Relaxed structures: Ca2AgAl7

One point defect at a time was put into Ca2AgAl7: Al vacancy (site 3 of 5); Al-on-Ag antisite; C interstitial. The perfect cell has 40 atoms. Its lattice was held, and the atoms relaxed.

A neutral Al vacancy (site 3 of 5) in Ca2AgAl7 (P4mm), 40-atom cell, relaxed in r2SCAN:
{"group": "I4mm", "cell": {"a": 8.425, "c": 23.225}, "sites": [["Ag", "8c", 0.2495, 0.2495, 0.443], ["Al", "2a", 0, 0, 0.1934], ["Al", "2a", 0, 0, 0.3035], ["Al", "2a", 0, 0, 0.7998], ["Al", "4b", 0, 0.5, 0.1929], ["Al", "4b", 0, 0.5, 0.3041], ["Al", "8c", 0.2471, 0.2471, 0.5537], ["Al", "8d", 0, 0.2405, 0.6265], ["Al", "8d", 0, 0.2469, 0.8733], ["Al", "8d", 0, 0.2496, 0.1231], ["Al", "8d", 0, 0.2499, 0.3736], ["Ca", "2a", 0, 0, 0.498], ["Ca", "2a", 0, 0, 0.9965], ["Ca", "4b", 0, 0.5, 0.4991], ["Ca", "8c", 0.2484, 0.2484, 0.7483]]}

A neutral Al vacancy (site 3 of 5) in Ca2AgAl7 (P4mm), 40-atom cell, relaxed in PBEsol:
{"group": "I4mm", "cell": {"a": 8.369, "c": 23.155}, "sites": [["Ag", "8c", 0.2496, 0.2496, 0.9429], ["Al", "2a", 0, 0, 0.1935], ["Al", "2a", 0, 0, 0.3036], ["Al", "2a", 0, 0, 0.7963], ["Al", "4b", 0, 0.5, 0.1933], ["Al", "4b", 0, 0.5, 0.304], ["Al", "8c", 0.246, 0.246, 0.553], ["Al", "8d", 0, 0.2381, 0.6277], ["Al", "8d", 0, 0.2451, 0.8728], ["Al", "8d", 0, 0.2501, 0.1227], ["Al", "8d", 0, 0.2503, 0.3742], ["Ca", "2a", 0, 0, 0.4977], ["Ca", "2a", 0, 0, 0.9979], ["Ca", "4b", 0, 0.5, 0.4995], ["Ca", "8c", 0.2496, 0.2496, 0.7483]]}

A neutral Al-on-Ag antisite in Ca2AgAl7 (P4mm), 40-atom cell, relaxed in r2SCAN:
{"group": "I4mm", "cell": {"a": 8.425, "c": 23.225}, "sites": [["Ag", "2a", 0, 0, 0.6932], ["Ag", "4b", 0, 0.5, 0.1929], ["Al", "2a", 0, 0, 0.1914], ["Al", "2a", 0, 0, 0.3046], ["Al", "2a", 0, 0, 0.8031], ["Al", "4b", 0, 0.5, 0.3023], ["Al", "8c", 0.2489, 0.2489, 0.554], ["Al", "8c", 0.2496, 0.2496, 0.9432], ["Al", "8d", 0, 0.249, 0.6246], ["Al", "8d", 0, 0.2503, 0.8734], ["Al", "8d", 0, 0.2525, 0.3738], ["Al", "8d", 0, 0.2548, 0.1235], ["Ca", "2a", 0, 0, 0.4995], ["Ca", "2a", 0, 0, 0.9988], ["Ca", "4b", 0, 0.5, 0.4988], ["Ca", "8c", 0.2478, 0.2478, 0.7486]]}

A neutral Al-on-Ag antisite in Ca2AgAl7 (P4mm), 40-atom cell, relaxed in PBEsol:
{"group": "I4mm", "cell": {"a": 8.369, "c": 23.155}, "sites": [["Ag", "2a", 0, 0, 0.6934], ["Ag", "4b", 0, 0.5, 0.1929], ["Al", "2a", 0, 0, 0.1922], ["Al", "2a", 0, 0, 0.3043], ["Al", "2a", 0, 0, 0.8022], ["Al", "4b", 0, 0.5, 0.3015], ["Al", "8c", 0.2486, 0.2486, 0.5537], ["Al", "8c", 0.2494, 0.2494, 0.9435], ["Al", "8d", 0, 0.2487, 0.6252], ["Al", "8d", 0, 0.2502, 0.873], ["Al", "8d", 0, 0.2527, 0.3737], ["Al", "8d", 0, 0.2546, 0.1237], ["Ca", "2a", 0, 0, 0.4987], ["Ca", "2a", 0, 0, 0.9987], ["Ca", "4b", 0, 0.5, 0.4983], ["Ca", "8c", 0.2483, 0.2483, 0.7492]]}

A neutral C interstitial in Ca2AgAl7 (P4mm), 40-atom cell, relaxed in r2SCAN:
{"group": "I4mm", "cell": {"a": 8.425, "c": 23.225}, "sites": [["Ag", "2a", 0, 0, 0.1921], ["Ag", "2a", 0, 0, 0.691], ["Ag", "4b", 0, 0.5, 0.1936], ["Al", "2a", 0, 0, 0.3016], ["Al", "2a", 0, 0, 0.7964], ["Al", "4b", 0, 0.5, 0.3042], ["Al", "8c", 0.2398, 0.2398, 0.4454], ["Al", "8c", 0.2499, 0.2499, 0.055], ["Al", "8d", 0, 0.2472, 0.3728], ["Al", "8d", 0, 0.2479, 0.88], ["Al", "8d", 0, 0.2502, 0.1246], ["Al", "8d", 0, 0.2526, 0.6248], ["C", "2a", 0, 0, 0.8798], ["Ca", "2a", 0, 0, 0.5049], ["Ca", "2a", 0, 0, 0.991], ["Ca", "4b", 0, 0.5, 0.0005], ["Ca", "8c", 0.2457, 0.2457, 0.2458]]}

A neutral C interstitial in Ca2AgAl7 (P4mm), 40-atom cell, relaxed in PBEsol:
{"group": "I4mm", "cell": {"a": 8.369, "c": 23.155}, "sites": [["Ag", "2a", 0, 0, 0.1922], ["Ag", "2a", 0, 0, 0.6913], ["Ag", "4b", 0, 0.5, 0.1935], ["Al", "2a", 0, 0, 0.3006], ["Al", "2a", 0, 0, 0.797], ["Al", "4b", 0, 0.5, 0.3029], ["Al", "8c", 0.239, 0.239, 0.4456], ["Al", "8c", 0.2495, 0.2495, 0.0547], ["Al", "8d", 0, 0.2479, 0.3721], ["Al", "8d", 0, 0.2495, 0.8793], ["Al", "8d", 0, 0.2503, 0.1251], ["Al", "8d", 0, 0.2523, 0.6251], ["C", "2a", 0, 0, 0.8815], ["Ca", "2a", 0, 0, 0.5057], ["Ca", "2a", 0, 0, 0.9909], ["Ca", "4b", 0, 0.5, 0.0004], ["Ca", "8c", 0.2465, 0.2465, 0.2466]]}
